Relaxed structures: Fm-3m CaO(100) on P63mc AlN(10-10)

4 cells of CaO(100) on 3 of AlN(10-10), with [001] along [0001]; the film is strained by +3.7% and −2.9% in the plane and +0.2% along its normal. The learned potential PET-MAD placed the film on the substrate, for up to three pairs of terminations. DFT then relaxed up to 6 Å on each side of the interface, with the rest of the substrate held and the rest of the film rigid, and the same atoms of each slab alone.

The interface (42 Al, 32 Ca, 42 N and 32 O atoms), relaxed in r2SCAN+rVV10:
148
Lattice="0 4.9718 0 -9.3047 0 0 0 0 50.4" pbc="T T F"
N -6.205 3.088 7.082
N -3.103 3.088 7.082
N -0.002 3.088 7.082
Al -6.206 4.838 7.278
Al -3.104 4.838 7.278
Al -0.003 4.838 7.278
Al -7.755 2.504 7.848
Al -4.653 2.504 7.848
Al -1.552 2.504 7.848
N -7.756 0.605 7.911
N -4.655 0.605 7.911
N -1.553 0.605 7.911
N -7.755 3.065 9.721
N -4.654 3.065 9.721
N -1.552 3.065 9.721
Al -7.755 4.949 9.757
Al -4.654 4.949 9.757
Al -1.552 4.949 9.757
N -6.205 0.586 10.608
N -3.103 0.586 10.608
N -0.002 0.586 10.608
Al -6.204 2.49 10.604
Al -3.103 2.49 10.604
Al -0.001 2.49 10.604
N -6.203 3.066 12.402
N -3.102 3.066 12.402
N 0 3.066 12.402
Al -6.203 4.963 12.402
Al -3.102 4.963 12.402
Al 0 4.963 12.402
N -7.754 0.58 13.297
N -4.652 0.58 13.297
N -1.551 0.58 13.297
Al -7.754 2.478 13.297
Al -4.652 2.478 13.297
Al -1.551 2.478 13.297
N -7.754 3.066 15.088
N -4.652 3.066 15.088
N -1.551 3.066 15.088
Al -7.754 4.963 15.088
Al -4.652 4.963 15.088
Al -1.551 4.963 15.088
N -6.203 0.58 15.983
N -3.102 0.58 15.983
N 0 0.58 15.983
Al -6.203 2.478 15.983
Al -3.102 2.478 15.983
Al 0 2.478 15.983
N -6.203 3.066 17.774
N -3.102 3.066 17.774
N 0 3.066 17.774
Al -6.203 4.963 17.774
Al -3.102 4.963 17.774
Al 0 4.963 17.774
N -7.754 0.58 18.67
N -4.652 0.58 18.67
N -1.551 0.58 18.67
Al -7.754 2.478 18.67
Al -4.652 2.478 18.67
Al -1.551 2.478 18.67
Al -1.55 4.971 20.448
Al -7.722 0 20.476
Al -4.683 0 20.476
N -7.703 3.071 20.473
N -4.702 3.07 20.473
N -1.551 3.067 20.458
N -9.298 0.591 21.304
N -3.107 0.591 21.305
Al -9.256 2.475 21.273
Al -3.15 2.475 21.274
N -6.203 0.565 21.426
Al -6.203 2.463 21.485
Al -9.295 0.018 23.118
Al -3.11 0.018 23.119
N -9.281 3.104 23.07
N -3.123 3.104 23.071
Al -6.202 4.968 23.307
N -6.202 3.039 23.4
Al -1.55 2.347 23.487
N -1.55 0.641 23.92
N -7.807 0.573 24.02
N -4.598 0.573 24.02
Al -7.886 2.403 24.118
Al -4.519 2.403 24.119
O -8.398 2.677 25.933
O -4.01 2.676 25.935
Ca -8.493 0.118 26.231
Ca -3.916 0.118 26.233
Ca -1.552 2.619 26.53
Ca -6.204 2.65 26.649
O -6.205 0.071 26.783
O -1.552 4.897 26.767
Ca -1.552 0.108 28.939
O -1.552 2.565 28.894
O -8.53 0.138 29.025
Ca -6.205 0.127 28.972
O -3.879 0.138 29.025
Ca -8.535 2.605 29.039
O -6.204 2.605 28.964
Ca -3.874 2.605 29.039
Ca -8.53 0.117 31.371
O -6.204 0.117 31.371
Ca -3.878 0.117 31.371
O -1.552 0.117 31.371
O -8.53 2.603 31.371
Ca -6.204 2.603 31.371
O -3.878 2.603 31.371
Ca -1.552 2.603 31.371
O -8.53 0.117 33.772
Ca -6.204 0.117 33.772
O -3.878 0.117 33.772
Ca -1.552 0.117 33.772
Ca -8.53 2.603 33.772
O -6.204 2.603 33.772
Ca -3.878 2.603 33.772
O -1.552 2.603 33.772
Ca -8.53 0.117 36.172
O -6.204 0.117 36.172
Ca -3.878 0.117 36.172
O -1.552 0.117 36.172
O -8.53 2.603 36.172
Ca -6.204 2.603 36.172
O -3.878 2.603 36.172
Ca -1.552 2.603 36.172
O -8.53 0.117 38.573
Ca -6.204 0.117 38.573
O -3.878 0.117 38.573
Ca -1.552 0.117 38.573
Ca -8.53 2.603 38.573
O -6.204 2.603 38.573
Ca -3.878 2.603 38.573
O -1.552 2.603 38.573
Ca -8.531 0.118 40.962
O -6.205 0.114 40.953
Ca -3.878 0.118 40.962
O -1.552 0.114 40.953
O -8.531 2.6 40.953
Ca -6.205 2.604 40.962
O -3.879 2.6 40.953
Ca -1.552 2.604 40.962
O -8.531 0.112 43.294
Ca -6.204 0.115 43.326
O -3.878 0.112 43.294
Ca -1.551 0.115 43.326
Ca -8.53 2.601 43.326
O -6.205 2.598 43.294
Ca -3.878 2.601 43.326
O -1.552 2.598 43.294

The strained slab of Fm-3m CaO(100) alone (32 Ca and 32 O atoms), relaxed in r2SCAN+rVV10:
64
Lattice="0 4.9718 0 -9.3047 0 0 0 0 30.24" pbc="T T F"
Ca -8.531 0.116 6.776
O -6.205 0.115 6.797
Ca -3.878 0.116 6.776
O -1.552 0.115 6.797
O -8.531 2.601 6.797
Ca -6.205 2.602 6.776
O -3.878 2.601 6.797
Ca -1.552 2.602 6.776
O -8.531 0.116 9.124
Ca -6.205 0.116 9.134
O -3.878 0.116 9.124
Ca -1.552 0.116 9.134
Ca -8.531 2.602 9.134
O -6.205 2.602 9.124
Ca -3.878 2.602 9.134
O -1.552 2.602 9.124
Ca -8.531 0.117 11.52
O -6.204 0.117 11.52
Ca -3.878 0.117 11.52
O -1.552 0.117 11.52
O -8.531 2.603 11.52
Ca -6.204 2.603 11.52
O -3.878 2.603 11.52
Ca -1.552 2.603 11.52
O -8.531 0.117 13.92
Ca -6.204 0.117 13.92
O -3.878 0.117 13.92
Ca -1.552 0.117 13.92
Ca -8.531 2.603 13.92
O -6.204 2.603 13.92
Ca -3.878 2.603 13.92
O -1.552 2.603 13.92
Ca -8.531 0.117 16.32
O -6.204 0.117 16.32
Ca -3.878 0.117 16.32
O -1.552 0.117 16.32
O -8.531 2.603 16.32
Ca -6.204 2.603 16.32
O -3.878 2.603 16.32
Ca -1.552 2.603 16.32
O -8.531 0.117 18.721
Ca -6.204 0.117 18.721
O -3.878 0.117 18.721
Ca -1.552 0.117 18.721
Ca -8.531 2.603 18.721
O -6.204 2.603 18.721
Ca -3.878 2.603 18.721
O -1.552 2.603 18.721
Ca -8.531 0.118 21.11
O -6.205 0.114 21.101
Ca -3.878 0.118 21.11
O -1.553 0.114 21.101
O -8.531 2.6 21.101
Ca -6.205 2.604 21.11
O -3.879 2.6 21.101
Ca -1.552 2.604 21.11
O -8.531 0.112 23.443
O -3.878 0.112 23.443
O -6.205 2.598 23.443
O -1.552 2.598 23.443
Ca -6.204 0.115 23.474
Ca -1.552 0.115 23.474
Ca -8.53 2.601 23.474
Ca -3.878 2.601 23.474
